Relaxed structures: Rh(001) on SrSnO3(001) (orthorhombic perovskite structure)

The metal film is strained to fit the substrate, and the learned potential PET-MAD placed it. DFT then relaxed the substrate's upper half and the film's two nearest planes, with the rest of the film rigid.

The interface (24 O, 24 Rh, 8 Sn and 8 Sr atoms), relaxed in r2SCAN+rVV10:
64
Lattice="5.7132 0 0 0 8.0662 0 0 0 28.8087" pbc="T T F"
O 4.584 0.073 5.5
O 4.584 3.951 5.5
O 2.585 6.045 6.09
Sr 5.703 6.045 6.175
Sr 0.027 2.012 6.402
Sn 2.982 4.079 6.592
Sn 2.982 8.012 6.593
O 2.601 2.013 6.692
O 1.198 4.247 7.628
O 1.197 7.845 7.628
O 3.991 4.28 8.316
O 3.99 7.815 8.317
O 5.606 2.014 8.949
Sn 0.018 0.004 9.339
Sn 0.018 4.025 9.338
Sr 2.989 2.015 9.396
Sr 2.68 6.046 9.419
O 0.127 6.048 9.71
O 1.616 0.286 10.606
O 1.616 3.747 10.606
O 4.5 0.264 10.992
O 4.509 3.758 11.002
O 3.035 6.041 11.942
Sn 2.881 0.013 12.219
Sr 0.13 1.996 12.223
Sn 2.888 4.01 12.229
Sr 5.625 6.016 12.238
O 2.739 2.014 12.522
O 1.264 7.697 13.441
O 1.327 4.382 13.545
O 4.216 4.101 13.845
O 4.208 8.012 13.832
O 0.399 2.023 14.67
Sr 2.907 6.066 14.804
Sr 3.006 2.043 14.97
Sn 0.112 0.051 15.188
Sn 0.099 3.972 15.238
O 5.458 6.03 15.53
O 2.052 8.054 15.921
O 2.005 4.251 16.25
Rh 4.957 5.745 17.62
Rh 4.947 0.339 17.732
Rh 4.954 3.03 17.684
Rh 2.068 0.307 17.824
Rh 2.054 2.964 17.801
Rh 2.089 5.675 17.787
Rh 0.615 1.68 19.532
Rh 3.516 1.685 19.517
Rh 3.599 4.367 19.507
Rh 0.639 7.021 19.541
Rh 3.53 7.023 19.508
Rh 0.596 4.364 19.559
Rh 2.076 0.321 21.353
Rh 4.932 0.321 21.353
Rh 2.076 3.01 21.353
Rh 4.932 3.01 21.353
Rh 2.076 5.698 21.353
Rh 4.932 5.698 21.353
Rh 0.647 1.665 23.247
Rh 3.504 1.665 23.247
Rh 0.647 4.354 23.247
Rh 3.504 4.354 23.247
Rh 0.647 7.043 23.247
Rh 3.504 7.043 23.247

The substrate's slab alone (24 O, 8 Sn and 8 Sr atoms), relaxed in r2SCAN+rVV10:
40
Lattice="5.7132 0 0 0 8.0662 0 0 0 28.8087" pbc="T T F"
O 4.584 0.073 5.5
O 4.584 3.951 5.5
O 2.585 6.045 6.089
Sr 5.703 6.045 6.175
Sr 0.027 2.012 6.402
Sn 2.982 4.079 6.592
Sn 2.982 8.012 6.593
O 2.601 2.013 6.692
O 1.198 4.247 7.628
O 1.197 7.845 7.628
O 3.991 4.28 8.316
O 3.99 7.815 8.317
O 5.606 2.014 8.949
Sn 0.018 0.004 9.339
Sn 0.018 4.025 9.338
Sr 2.989 2.015 9.396
Sr 2.68 6.046 9.419
O 0.127 6.048 9.71
O 1.616 0.286 10.606
O 1.616 3.747 10.606
O 4.492 0.27 11.027
O 4.491 3.758 11.027
O 2.975 6.048 11.883
Sr 0.136 2.015 12.21
Sr 5.533 6.048 12.175
Sn 2.871 0.002 12.265
Sn 2.872 4.027 12.266
O 2.744 2.015 12.651
O 1.129 4.28 13.284
O 1.129 7.816 13.284
O 4.045 4.252 13.982
O 4.044 7.844 13.983
O 5.452 2.015 14.905
Sn 0.12 4.082 15.008
Sn 0.119 8.014 15.008
Sr 2.88 2.015 15.199
Sr 2.842 6.048 15.44
O 5.44 6.048 15.517
O 1.72 0.078 16.102
O 1.72 3.952 16.102

The strained film alone (24 Rh atoms), relaxed in r2SCAN+rVV10:
24
Lattice="5.7132 0 0 0 8.0662 0 0 0 28.8087" pbc="T T F"
Rh 1.595 2.345 18.574
Rh 4.452 2.345 18.574
Rh 1.595 5.034 18.574
Rh 4.452 5.034 18.574
Rh 1.595 7.723 18.574
Rh 4.452 7.723 18.574
Rh 0.162 1.003 20.314
Rh 3.018 1.003 20.314
Rh 0.162 3.691 20.314
Rh 3.018 3.691 20.314
Rh 0.162 6.38 20.314
Rh 3.018 6.38 20.314
Rh 1.59 2.347 22.135
Rh 4.447 2.347 22.135
Rh 1.59 5.036 22.135
Rh 4.447 5.036 22.135
Rh 1.59 7.724 22.135
Rh 4.447 7.724 22.135
Rh 0.162 1.002 24.029
Rh 3.018 1.002 24.029
Rh 0.162 3.691 24.029
Rh 3.018 3.691 24.029
Rh 0.162 6.38 24.029
Rh 3.018 6.38 24.029
